Relaxed structures from a DFT study of interstitial O near the interface of amorphous HfO2 on amorphous SiO2

They can include metastable forms and reference structures, such as a clean host or a free molecule. Learned potentials proposed many of the starting structures, and made any amorphous part.

A periodic cell (Hf40O151Si35), relaxed in r2SCAN:
226
Lattice="11 0 0 0 11 0 0 0 24.3671" pbc="T T T"
Hf 8.087 7.468 0.034
O 7.131 3.761 0.096
Si 8.041 2.409 0.181
Hf 3.361 10.754 0.164
O 1.393 3.189 0.5
O 0.871 8.71 0.563
O 7.039 1.315 0.915
O 9.177 5.874 0.942
Hf 4.365 7.588 0.886
O 9.385 2.777 1.06
Hf 10.816 4.516 1.094
O 6.253 8.113 1.118
O 1.668 0.282 1.199
O 9.083 8.803 1.308
Hf 7.256 10.12 1.423
Hf 10.83 10.382 1.351
O 3.996 0.91 1.841
O 3.497 9.28 1.843
O 9.021 0.165 1.936
Hf 2.244 2.059 2.097
O 8.447 6.361 2.123
O 0.771 5.829 2.249
O 4.167 3.389 2.532
O 3.493 6.713 2.487
Hf 5.658 1.964 2.688
O 0.191 1.353 2.89
O 5.853 10.811 2.908
O 7.407 2.978 3.021
O 0.159 9.09 2.963
Hf 9.261 1.855 3.063
O 9.827 4.182 3.142
Hf 1.613 7.615 3.183
O 7.517 9.089 3.22
Hf 9.278 8.18 3.299
O 1.487 3.435 3.383
Hf 3.746 10.44 3.468
Hf 7.896 4.858 3.583
Hf 4.018 5.097 3.69
O 5.983 5.458 3.758
O 2.557 0.982 3.928
O 8.178 0.566 4.32
Hf 0.388 4.974 4.314
O 10.874 7.057 4.327
O 2.741 8.763 4.432
O 5.342 1.713 4.617
O 2.179 5.977 4.593
O 8.286 6.698 4.569
Hf 6.701 10.043 4.808
Hf 1.116 1.947 4.986
O 10.004 2.314 5.133
O 9.227 9.094 5.241
O 4.708 10.158 5.183
O 3.855 3.883 5.33
O 6.128 8.154 5.484
O 7.671 4.392 5.586
O 4.446 6.296 5.607
O 0.279 0.138 5.671
O 1.255 3.852 5.812
Hf 6.512 6.24 5.862
Hf 9.191 0.296 6.029
O 10.17 5.29 6.009
Hf 4.088 8.374 6.115
Hf 9.755 7.309 6.16
Hf 4.441 2.194 6.327
O 2.415 1.633 6.61
Hf 2.731 5.152 6.584
Hf 9.221 3.559 6.675
O 7.28 10.635 6.662
O 8.387 1.801 7.129
O 0.433 8.017 7.091
O 8.063 6.836 7.17
Hf 0.799 10.05 7.224
O 2.756 9.71 7.334
O 4.871 0.541 7.516
O 3.123 7.019 7.452
O 5.907 2.867 7.584
O 9.774 10.282 7.738
O 3.41 3.682 7.937
O 5.06 8.726 7.888
O 10.975 3.061 7.996
O 1.236 5.487 8.04
O 5.85 5.765 8.047
Hf 6.76 0.956 8.194
Hf 1.824 2.234 8.494
O 8.794 4.224 8.547
O 0.847 0.47 8.663
Hf 1.64 7.402 8.771
Hf 4.013 10.32 8.93
Hf 7.807 6.034 9.016
Hf 5.102 3.989 9.23
Hf 10.829 4.635 9.287
O 9.799 6.473 9.318
Hf 4.881 7.359 9.339
O 3.307 1.256 9.485
O 8.421 1.116 9.622
O 0.411 8.943 9.557
O 6.088 10.435 9.571
O 3.163 8.469 9.658
Hf 10.064 10.801 9.707
O 6.913 7.588 9.831
O 3.81 5.756 9.91
O 5.953 2.187 10.038
O 6.843 4.62 10.206
O 1.385 3.516 10.266
O 1.082 6.269 10.512
Hf 7.969 2.91 10.551
O 9.047 9.263 10.641
O 9.841 3.683 10.917
Hf 10.421 7.697 10.909
O 3.982 3.616 11.003
Hf 7.04 9.354 10.987
O 10.818 0.881 11.132
O 3.882 10.566 11.248
O 5.107 8.315 11.287
Hf 4.196 1.646 11.374
Hf 2.598 5.052 11.447
Hf 0.275 2.586 11.894
O 8.998 6.643 11.918
O 7.336 10.897 12.143
Si 4.172 9.293 12.199
O 2.368 1.856 12.323
O 7.834 2.446 12.418
O 0.356 7.971 12.588
O 5.418 1.555 12.9
O 1.053 4.338 12.95
Si 6.989 1.194 13.029
O 3.495 5.906 12.986
O 7.274 8.215 12.977
O 2.931 8.683 13.029
Si 8.41 7.068 13.338
O 5.22 9.743 13.391
Si 1.861 1.421 13.837
O 0.332 1.903 13.778
O 1.988 10.853 14.021
Si 0.069 7.639 14.133
Si 6.171 8.678 14.14
O 9.664 4.165 14.233
O 7.724 5.871 14.172
O 9.465 7.816 14.326
Si 0.26 4.576 14.395
Si 4.334 6.046 14.354
O 5.369 7.314 14.396
Si 2.326 9.345 14.395
O 7.449 0.924 14.554
O 5.086 4.62 14.582
O 0.446 6.159 14.609
O 2.817 2.181 14.873
O 0.996 8.65 14.976
Si 8.427 4.757 15.127
O 7.053 9.393 15.292
O 3.434 9.311 15.569
O 7.243 3.807 15.728
O 3.482 6.298 15.729
Si 7.671 10.867 15.731
O 0.726 3.901 15.785
Si 5.626 3.923 15.95
O 9.215 10.927 16.245
O 4.963 2.472 16.261
Si 3.413 2.023 16.365
O 9.172 5.433 16.39
O 0.318 1.459 16.838
O 3.116 0.536 16.891
O 6.825 0.31 17.024
Si 3.382 9.966 17.045
Si 0.909 2.974 17.091
O 5.101 4.849 17.195
Si 4.229 6.231 17.178
O 2.513 2.95 17.347
Si 10.021 0.678 17.447
O 5.345 7.384 17.409
O 4.778 9.861 17.77
Si 8.967 5.737 17.955
O 2.373 9.114 17.97
O 9.169 1.833 18.239
O 7.661 6.601 18.157
Si 6.192 10.417 18.188
O 3.124 6.516 18.327
O 0.175 3.51 18.439
O 10.24 6.562 18.485
O 7.05 9.082 18.528
Si 6.478 7.564 18.554
O 10.389 10.588 18.59
O 8.728 4.369 18.774
Si 2.621 7.907 19.035
Si 9.714 3.134 19.057
O 6.019 0.344 19.473
O 1.239 7.635 19.753
Si 10.703 7.232 19.873
O 5.943 7.149 20.028
Si 9.906 10.198 20.094
O 3.673 8.393 20.181
O 9.871 8.587 20.21
O 8.441 10.79 20.427
Si 7.056 0.58 20.667
O 9.733 2.902 20.674
O 7.266 2.164 20.78
O 10.55 6.135 21.061
Si 4.768 7.578 21.061
O 10.935 10.868 21.153
Si 8.418 2.905 21.632
O 4.015 6.287 21.681
O 6.335 0.051 21.999
O 7.895 4.382 22.02
O 5.451 8.55 22.188
Si 0.465 0.303 22.609
O 1.035 1.839 22.556
Si 10.746 6.521 22.629
O 1.107 7.465 22.617
O 2.693 4.072 22.701
O 5.291 4.239 22.664
Si 3.947 5.136 22.842
O 1.759 10.246 22.923
O 8.575 2.078 23.035
Si 6.166 9.79 22.955
O 9.498 7.418 23.06
Si 6.764 4.678 23.159
Si 2.112 2.728 23.408
Si 1.644 8.652 23.535
O 10.926 5.248 23.628
O 6.793 6.217 23.56
O 7.564 9.41 23.685
O 10.477 0.01 23.824
O 3.25 8.607 23.819
O 3.256 1.681 23.858
O 3.946 5.904 24.258
O 5.332 10.321 24.259

A periodic cell (Hf40O151Si35, charge +1, net moment 1 μB), relaxed in r2SCAN:
226
Lattice="11 0 0 0 11 0 0 0 24.3671" pbc="T T T"
O 7.117 3.754 0.099
Si 8.03 2.404 0.17
Hf 3.324 10.748 0.174
O 1.366 3.199 0.549
O 0.836 8.689 0.516
O 7.04 1.305 0.917
O 9.15 5.902 0.936
Hf 4.345 7.583 0.887
O 9.374 2.78 1.053
Hf 10.766 4.527 1.053
O 6.232 8.12 1.116
O 1.625 0.281 1.219
O 9.062 8.796 1.294
Hf 10.806 10.331 1.295
Hf 7.248 10.121 1.418
O 9.036 0.159 1.942
O 3.961 0.896 1.868
O 3.449 9.261 1.856
Hf 2.226 2.049 2.13
O 8.449 6.367 2.138
O 0.751 5.781 2.271
O 4.134 3.376 2.533
O 3.465 6.701 2.5
Hf 5.641 1.96 2.682
O 0.205 1.435 2.938
O 0.157 9.068 2.941
O 5.845 10.813 2.911
O 7.395 2.967 3.021
Hf 9.251 1.854 3.064
O 9.809 4.163 3.144
Hf 1.621 7.618 3.211
O 7.513 9.093 3.218
Hf 9.267 8.174 3.289
Hf 3.743 10.422 3.472
O 1.559 3.425 3.561
Hf 7.862 4.859 3.553
Hf 3.985 5.081 3.689
O 5.951 5.444 3.755
O 2.523 0.924 3.941
O 8.18 0.564 4.331
Hf 0.347 4.984 4.286
O 10.866 7.057 4.326
O 2.742 8.751 4.457
O 5.319 1.734 4.612
O 2.159 5.962 4.631
O 8.278 6.683 4.563
Hf 6.704 10.046 4.808
Hf 1.083 1.847 5.01
O 10.004 2.302 5.158
O 9.21 9.076 5.248
O 4.711 10.168 5.193
O 3.821 3.896 5.354
O 6.135 8.162 5.497
O 7.647 4.39 5.564
O 4.44 6.318 5.615
O 0.263 0.073 5.686
O 1.262 3.839 5.854
Hf 6.516 6.245 5.863
O 10.188 5.262 5.991
Hf 9.177 0.278 6.053
Hf 4.107 8.403 6.141
Hf 9.766 7.309 6.157
Hf 4.444 2.197 6.339
O 2.419 1.627 6.612
Hf 2.804 5.219 6.624
Hf 9.162 3.559 6.654
O 7.268 10.642 6.666
O 0.446 8.009 7.088
O 8.4 1.791 7.157
O 8.079 6.813 7.16
Hf 0.782 10.035 7.286
O 2.745 9.706 7.374
O 4.868 0.554 7.53
O 3.2 7.036 7.52
O 5.918 2.875 7.585
O 0.051 3.142 7.837
O 9.753 10.269 7.764
O 3.425 3.693 7.943
O 5.08 8.76 7.905
O 1.263 5.523 8.002
O 5.864 5.77 8.042
Hf 6.756 0.963 8.213
Hf 1.857 2.233 8.512
O 8.83 4.228 8.534
O 0.798 0.526 8.671
Hf 1.662 7.425 8.79
Hf 7.822 6.045 9.023
Hf 4.032 10.322 8.961
Hf 5.115 3.996 9.247
Hf 10.85 4.66 9.252
O 9.822 6.487 9.288
Hf 4.893 7.364 9.339
O 3.313 1.256 9.494
O 0.428 8.963 9.54
O 8.425 1.137 9.637
O 6.102 10.453 9.589
O 3.177 8.479 9.688
Hf 10.042 10.828 9.735
O 6.93 7.605 9.813
O 3.836 5.756 9.924
O 5.96 2.2 10.046
O 1.378 3.51 10.225
O 6.863 4.63 10.204
O 1.09 6.261 10.482
Hf 7.979 2.922 10.574
O 9.056 9.268 10.652
O 9.861 3.692 10.88
Hf 10.421 7.705 10.899
O 3.98 3.617 11.008
Hf 7.046 9.357 11.011
O 10.811 0.88 11.165
O 5.124 8.317 11.281
O 3.903 10.572 11.252
Hf 4.204 1.65 11.398
Hf 2.613 5.06 11.465
Hf 0.281 2.597 11.895
O 8.987 6.644 11.873
O 7.361 10.911 12.144
Si 4.185 9.291 12.2
O 2.367 1.866 12.318
O 7.851 2.458 12.435
O 0.374 7.929 12.567
O 5.437 1.562 12.906
O 1.069 4.349 12.938
Si 7.008 1.2 13.044
O 3.513 5.917 12.987
O 7.282 8.21 12.97
O 2.935 8.687 13.014
Si 8.412 7.049 13.309
O 5.241 9.738 13.383
Si 1.863 1.428 13.838
O 0.339 1.928 13.779
O 1.977 10.856 13.993
O 7.727 5.846 14.129
Si 0.081 7.622 14.12
Si 6.188 8.676 14.148
O 9.683 4.168 14.219
O 9.474 7.789 14.292
Si 0.278 4.573 14.398
Si 4.349 6.046 14.364
O 5.386 7.314 14.407
Si 2.32 9.352 14.378
O 7.459 0.925 14.565
O 5.092 4.616 14.578
O 0.473 6.154 14.613
O 2.832 2.176 14.866
O 0.987 8.658 14.95
Si 8.434 4.752 15.109
O 7.078 9.394 15.289
O 3.431 9.316 15.544
O 7.253 3.8 15.712
O 3.491 6.296 15.732
Si 7.704 10.864 15.736
O 0.741 3.899 15.786
Si 5.637 3.914 15.944
O 9.256 10.931 16.218
O 4.981 2.459 16.25
Si 3.428 2.017 16.363
O 9.166 5.449 16.366
O 0.345 1.46 16.838
O 3.115 0.532 16.884
O 6.889 0.298 17.049
Si 3.396 9.963 17.026
Si 0.931 2.975 17.097
O 5.109 4.837 17.189
Si 4.226 6.213 17.187
O 2.536 2.955 17.341
Si 10.042 0.682 17.435
O 5.329 7.373 17.441
O 4.813 9.865 17.704
Si 8.967 5.743 17.935
O 2.402 9.101 17.955
O 9.19 1.838 18.225
O 7.649 6.585 18.155
Si 6.21 10.404 18.187
O 3.11 6.489 18.329
O 0.198 3.51 18.445
O 10.233 6.586 18.455
Si 6.473 7.546 18.575
O 7.045 9.064 18.557
O 10.387 10.586 18.58
O 8.75 4.373 18.754
Si 9.729 3.137 19.048
Si 2.625 7.894 19.023
O 6.005 0.33 19.47
O 1.234 7.649 19.735
Si 10.697 7.246 19.845
O 5.949 7.126 20.055
Si 9.9 10.207 20.083
O 3.678 8.376 20.172
O 9.868 8.597 20.209
O 8.436 10.8 20.429
Si 7.043 0.581 20.659
O 9.725 2.906 20.667
O 7.251 2.167 20.77
O 10.535 6.14 21.028
Si 4.763 7.569 21.067
O 10.938 10.885 21.134
Si 8.406 2.905 21.618
O 4.001 6.289 21.704
O 6.317 0.063 21.997
O 7.881 4.378 22.021
O 5.433 8.553 22.197
Si 0.453 0.311 22.593
O 1.016 1.851 22.589
Si 10.733 6.528 22.59
O 1.099 7.464 22.579
O 2.671 4.077 22.74
O 5.271 4.229 22.674
Si 3.933 5.133 22.856
O 1.752 10.255 22.921
O 8.565 2.078 23.027
O 9.485 7.421 23.038
Si 6.133 9.806 22.951
Si 6.748 4.668 23.156
Si 2.088 2.737 23.446
Si 1.634 8.647 23.5
O 10.907 5.258 23.603
O 6.777 6.208 23.561
O 7.535 9.431 23.688
O 3.231 8.603 23.822
O 10.453 10.997 23.796
O 3.224 1.691 23.917
O 3.94 5.897 24.277
O 5.295 10.334 24.259
Hf 8.061 7.486 24.356

A periodic cell (Hf40O151Si35, charge -1, net moment 1 μB), relaxed in r2SCAN:
226
Lattice="11 0 0 0 11 0 0 0 24.3671" pbc="T T T"
O 7.028 3.705 0.044
O 0.494 9.306 0.018
Hf 3.266 10.856 0.078
Si 7.959 2.376 0.186
Hf 7.974 7.361 0.164
O 1.202 3.43 0.622
O 6.972 1.283 0.921
Hf 4.21 7.67 0.916
O 9.277 2.765 1.1
O 1.837 7.442 1.056
Hf 10.506 4.557 1.181
O 6.168 8.07 1.187
O 1.685 0.437 1.283
O 8.947 8.688 1.407
Hf 7.21 10.058 1.474
Hf 10.863 10.607 1.469
O 8.655 5.84 1.551
O 4.058 0.965 1.817
O 3.455 9.412 1.796
O 8.957 0.163 1.914
Hf 2.412 2.252 1.994
O 0.555 5.735 2.374
O 4.189 3.433 2.544
O 3.662 6.748 2.628
Hf 5.661 1.945 2.688
O 0.228 9.078 2.78
O 5.825 10.786 2.934
O 0.021 1.186 3.026
O 7.336 3.055 2.975
Hf 9.166 1.869 3.143
Hf 1.658 7.535 3.098
O 9.764 4.051 3.281
Hf 7.914 4.987 3.28
O 7.527 9.12 3.316
O 1.413 3.37 3.39
Hf 9.343 8.279 3.367
Hf 3.71 10.479 3.442
Hf 4.08 5.122 3.739
O 6.033 5.522 3.748
O 2.574 1.063 3.86
Hf 0.375 4.949 4.338
O 8.123 0.587 4.361
O 8.385 6.687 4.388
O 10.928 7.112 4.375
O 2.746 8.756 4.389
O 5.37 1.677 4.634
O 2.2 5.905 4.576
Hf 6.633 10.078 4.847
Hf 1.11 1.915 4.939
O 9.977 2.276 5.197
O 4.647 10.172 5.202
O 9.317 9.126 5.267
O 3.888 3.858 5.355
O 7.668 4.427 5.522
O 6.117 8.154 5.451
O 4.472 6.261 5.616
O 0.288 0.116 5.689
O 1.271 3.811 5.827
Hf 6.541 6.217 5.776
Hf 9.196 0.304 6.055
O 10.194 5.287 6.052
Hf 4.071 8.357 6.073
Hf 9.829 7.298 6.159
Hf 4.444 2.161 6.319
O 2.425 1.593 6.597
Hf 9.122 3.58 6.604
Hf 2.73 5.118 6.579
O 7.292 10.614 6.691
O 8.079 6.826 7.094
O 0.44 8.01 7.135
O 8.367 1.801 7.154
Hf 0.805 10.047 7.244
O 2.757 9.692 7.342
O 3.099 7.013 7.41
O 4.888 0.523 7.53
O 5.907 2.854 7.585
O 9.781 10.299 7.765
O 3.41 3.662 7.948
O 5.056 8.707 7.87
O 10.986 3.026 8.024
O 5.854 5.758 8.035
O 1.251 5.471 8.057
Hf 6.769 0.946 8.212
Hf 1.827 2.222 8.461
O 8.794 4.211 8.523
O 0.871 0.447 8.695
Hf 1.666 7.387 8.783
Hf 4.014 10.305 8.921
Hf 7.809 6.022 8.95
Hf 5.115 3.981 9.21
Hf 10.826 4.605 9.261
O 9.789 6.456 9.322
Hf 4.91 7.352 9.32
O 3.315 1.242 9.485
O 8.432 1.103 9.646
O 0.425 8.926 9.578
O 6.094 10.409 9.583
O 3.187 8.45 9.662
Hf 10.082 10.79 9.731
O 6.94 7.57 9.822
O 3.808 5.758 9.888
O 5.967 2.178 10.036
O 6.859 4.618 10.184
O 1.395 3.514 10.276
Hf 7.981 2.909 10.546
O 1.091 6.268 10.525
O 9.059 9.243 10.649
O 9.848 3.676 10.917
Hf 10.433 7.673 10.913
O 4.002 3.612 10.988
Hf 7.055 9.336 10.988
O 10.825 0.873 11.162
O 5.13 8.3 11.295
O 3.886 10.553 11.252
Hf 4.205 1.639 11.353
Hf 2.608 5.041 11.421
Hf 0.291 2.588 11.89
O 9.041 6.631 11.982
Si 4.191 9.284 12.199
O 7.353 10.88 12.151
O 2.39 1.867 12.328
O 7.837 2.438 12.414
O 0.369 8.015 12.588
O 5.425 1.538 12.889
Si 6.996 1.184 13.022
O 1.051 4.343 12.955
O 3.516 5.889 12.967
O 7.293 8.213 12.995
O 2.961 8.673 13.051
Si 8.443 7.09 13.383
O 5.234 9.742 13.395
Si 1.886 1.432 13.839
O 0.355 1.903 13.783
O 2.04 10.864 14.029
Si 0.09 7.676 14.13
Si 6.181 8.677 14.146
O 9.67 4.176 14.271
O 7.759 5.918 14.257
Si 4.342 6.041 14.337
Si 0.268 4.598 14.395
O 5.372 7.314 14.395
O 9.491 7.872 14.353
Si 2.365 9.355 14.41
O 7.45 0.926 14.556
O 5.109 4.626 14.588
O 0.444 6.184 14.593
O 2.83 2.199 14.883
O 1.028 8.666 14.986
Si 8.457 4.782 15.187
O 7.054 9.396 15.304
O 3.459 9.319 15.602
O 3.466 6.293 15.698
Si 7.652 10.879 15.744
O 7.257 3.843 15.783
O 0.755 3.941 15.789
Si 5.633 3.945 15.97
O 4.964 2.495 16.286
O 9.187 10.952 16.291
Si 3.413 2.036 16.379
O 9.237 5.427 16.449
O 0.295 1.507 16.829
O 3.104 0.546 16.897
O 6.772 0.319 17.016
Si 0.907 3.01 17.096
Si 3.365 9.975 17.079
O 5.084 4.879 17.198
Si 4.197 6.25 17.154
O 2.509 2.96 17.362
O 5.289 7.426 17.382
Si 10.012 0.725 17.466
O 4.738 9.895 17.854
Si 8.953 5.786 17.994
O 2.327 9.111 17.971
O 7.579 6.566 18.068
O 9.159 1.886 18.248
Si 6.186 10.417 18.201
O 3.087 6.52 18.298
O 0.172 3.548 18.445
Si 6.444 7.571 18.512
O 7.056 9.075 18.471
O 10.14 6.706 18.562
O 10.431 10.661 18.615
O 8.745 4.43 18.839
Si 2.599 7.903 19.036
Si 9.715 3.175 19.082
O 6.079 0.307 19.513
O 1.26 7.555 19.807
O 5.935 7.18 19.998
Si 10.693 7.298 19.958
O 3.678 8.425 20.129
Si 10.022 10.324 20.157
O 10.015 8.72 20.337
O 8.528 10.844 20.473
Si 7.109 0.567 20.705
O 9.732 2.917 20.693
O 7.271 2.158 20.791
Si 4.76 7.628 21.034
O 0.058 0.083 21.142
O 10.428 6.196 21.116
O 3.995 6.348 21.644
Si 8.416 2.898 21.652
O 6.415 0.04 22.044
O 7.845 4.36 22.005
O 5.442 8.576 22.162
Si 0.706 0.603 22.534
O 0.911 2.235 22.589
O 5.202 4.255 22.61
Si 10.577 6.452 22.715
O 2.573 4.315 22.763
Si 3.921 5.239 22.832
O 2.145 10.961 22.786
O 1.035 7.184 22.872
Si 6.138 9.784 22.99
O 8.565 2.064 23.057
Si 6.687 4.647 23.118
O 9.398 7.406 23.203
Si 1.957 3.037 23.542
O 6.756 6.177 23.519
O 10.524 5.141 23.673
O 3.093 8.742 23.737
O 10.642 0.26 23.772
O 7.49 9.354 23.777
Si 1.588 8.171 24.009
O 3.102 2.09 24.209
O 4.014 5.995 24.241
O 5.237 10.328 24.226

A periodic cell (Hf40O151Si35, charge -2), relaxed in r2SCAN:
226
Lattice="11 0 0 0 11 0 0 0 24.3671" pbc="T T T"
O 7.012 3.752 0.024
Hf 7.989 7.381 0.145
Hf 3.214 10.8 0.087
Si 7.925 2.407 0.166
O 1.153 3.41 0.628
O 6.951 1.308 0.909
Hf 4.231 7.639 0.951
O 9.23 2.812 1.085
O 1.957 7.327 1.069
Hf 10.491 4.556 1.176
O 6.204 8.08 1.179
Hf 10.79 10.478 1.172
O 1.652 0.256 1.339
O 8.984 8.739 1.359
Hf 7.21 10.078 1.464
O 8.635 5.875 1.552
O 3.469 9.36 1.836
O 8.977 0.168 1.91
O 3.99 0.941 1.86
Hf 2.248 2.13 2.025
O 0.522 5.763 2.377
O 4.192 3.416 2.536
Hf 5.63 1.958 2.667
O 3.719 6.749 2.691
O 0.238 9.03 2.734
O 0.135 1.473 2.925
O 5.829 10.791 2.923
O 7.347 3.034 2.982
Hf 9.204 1.871 3.086
Hf 1.671 7.553 3.08
O 9.771 4.071 3.279
Hf 7.904 4.978 3.265
Hf 9.38 8.285 3.336
O 7.552 9.122 3.286
O 1.552 3.472 3.448
Hf 3.696 10.473 3.45
Hf 4.04 5.068 3.726
O 6.015 5.472 3.757
O 2.554 1.041 3.921
O 8.154 0.581 4.342
Hf 0.377 4.986 4.337
O 8.376 6.683 4.377
O 10.925 7.122 4.391
O 2.729 8.765 4.427
O 5.37 1.682 4.628
O 2.197 5.931 4.609
Hf 6.653 10.078 4.813
Hf 1.107 1.981 4.942
O 9.974 2.286 5.198
O 9.317 9.128 5.248
O 4.667 10.168 5.195
O 3.884 3.862 5.393
O 6.125 8.157 5.429
O 7.661 4.422 5.526
O 0.277 0.141 5.63
O 4.474 6.266 5.633
Hf 6.533 6.217 5.738
O 1.25 3.84 5.867
Hf 9.192 0.329 6.037
O 10.183 5.302 6.059
Hf 9.809 7.312 6.15
Hf 4.076 8.354 6.059
Hf 4.443 2.147 6.305
O 2.418 1.6 6.607
Hf 9.118 3.592 6.587
Hf 2.728 5.135 6.588
O 7.292 10.623 6.675
O 8.06 6.818 7.091
O 0.427 8.031 7.138
O 8.362 1.811 7.155
Hf 0.818 10.069 7.166
O 2.759 9.688 7.337
O 3.112 7.019 7.441
O 4.881 0.518 7.531
O 5.894 2.844 7.591
O 9.802 10.297 7.738
O 5.057 8.712 7.87
O 3.391 3.672 7.979
O 10.989 3.019 8.051
O 1.236 5.495 8.068
O 5.831 5.745 8.062
Hf 6.768 0.937 8.2
Hf 1.829 2.222 8.463
O 8.796 4.21 8.518
O 0.888 0.424 8.658
Hf 1.65 7.41 8.78
Hf 7.792 6.009 8.94
Hf 4.004 10.304 8.915
Hf 5.106 3.975 9.212
Hf 10.821 4.611 9.261
O 9.767 6.454 9.34
Hf 4.897 7.349 9.308
O 3.311 1.24 9.497
O 8.428 1.079 9.638
O 0.409 8.925 9.615
O 6.09 10.405 9.582
O 3.178 8.46 9.669
Hf 10.105 10.761 9.702
O 6.927 7.559 9.825
O 3.802 5.761 9.913
O 5.961 2.167 10.046
O 6.864 4.598 10.187
O 1.394 3.529 10.292
Hf 7.982 2.887 10.536
O 1.082 6.279 10.533
O 9.05 9.238 10.646
O 9.841 3.673 10.92
Hf 10.418 7.662 10.924
O 3.998 3.611 11.002
Hf 7.048 9.33 10.976
O 10.84 0.881 11.116
O 5.124 8.299 11.301
O 3.885 10.555 11.263
Hf 4.212 1.639 11.356
Hf 2.601 5.044 11.417
Hf 0.287 2.586 11.879
O 9.03 6.624 12.008
Si 4.184 9.281 12.201
O 7.333 10.857 12.168
O 2.387 1.863 12.33
O 7.847 2.412 12.409
O 0.352 8.007 12.605
O 5.426 1.54 12.903
Si 6.994 1.171 13.028
O 1.026 4.338 12.965
O 3.497 5.883 12.983
O 7.277 8.207 13.008
O 2.946 8.668 13.046
Si 8.426 7.089 13.401
O 5.211 9.736 13.413
Si 1.872 1.424 13.832
O 0.339 1.888 13.772
O 2.021 10.855 14.029
Si 0.073 7.667 14.145
Si 6.164 8.673 14.155
O 9.646 4.17 14.291
O 7.74 5.92 14.278
Si 4.325 6.038 14.349
Si 0.246 4.589 14.401
O 5.356 7.31 14.411
O 9.475 7.871 14.374
Si 2.349 9.346 14.405
O 7.45 0.917 14.567
O 5.096 4.624 14.603
O 0.42 6.175 14.612
O 2.813 2.188 14.884
O 1.018 8.656 14.994
Si 8.439 4.784 15.207
O 7.038 9.391 15.316
O 3.443 9.313 15.596
O 3.447 6.285 15.71
O 7.239 3.845 15.806
O 0.738 3.924 15.791
Si 7.647 10.87 15.758
Si 5.614 3.94 15.984
O 4.949 2.486 16.289
O 9.181 10.934 16.31
Si 3.397 2.027 16.379
O 9.222 5.435 16.463
O 0.286 1.49 16.841
O 3.088 0.538 16.897
O 6.771 0.311 17.034
Si 0.893 2.997 17.099
Si 3.351 9.966 17.074
O 5.055 4.865 17.214
Si 4.17 6.239 17.17
O 2.496 2.952 17.362
O 5.262 7.412 17.4
Si 10 0.716 17.487
O 4.729 9.886 17.836
Si 8.936 5.793 18.009
O 2.315 9.104 17.966
O 7.549 6.551 18.079
O 9.142 1.894 18.235
Si 6.17 10.407 18.212
O 3.055 6.511 18.307
O 0.162 3.544 18.445
Si 6.417 7.558 18.532
O 7.031 9.06 18.488
O 10.11 6.73 18.574
O 10.414 10.675 18.655
O 8.74 4.433 18.845
Si 2.578 7.902 19.042
Si 9.704 3.172 19.083
O 6.036 0.294 19.522
O 1.234 7.574 19.809
O 5.905 7.161 20.013
Si 10.669 7.314 19.976
O 3.664 8.422 20.126
Si 9.994 10.341 20.204
O 9.99 8.73 20.36
O 8.478 10.836 20.47
Si 7.072 0.581 20.708
O 7.251 2.173 20.743
O 9.717 2.905 20.686
O 10.423 6.192 21.114
Si 4.74 7.638 21.053
O 10.993 0.106 21.203
Si 8.387 2.907 21.628
O 3.971 6.377 21.689
O 7.845 4.382 21.961
O 6.376 0.086 22.058
O 5.437 8.617 22.138
O 0.987 2.281 22.501
Si 0.632 0.664 22.606
O 5.226 4.278 22.553
Si 10.593 6.411 22.722
O 2.611 4.314 22.834
O 2.064 10.953 22.84
Si 3.946 5.241 22.86
O 1.101 7.013 22.907
O 8.482 2.082 23.03
Si 6.118 9.814 22.994
Si 6.7 4.683 23.081
O 9.439 7.398 23.207
O 6.788 6.219 23.454
Si 1.95 3.027 23.56
O 10.456 5.088 23.656
O 10.604 0.518 23.838
O 3.101 8.689 23.756
O 7.487 9.383 23.754
Si 1.606 8.057 24.036
O 5.218 10.331 24.238
O 3.027 2.036 24.275
O 4.121 5.956 24.278
O 0.466 9.117 24.288
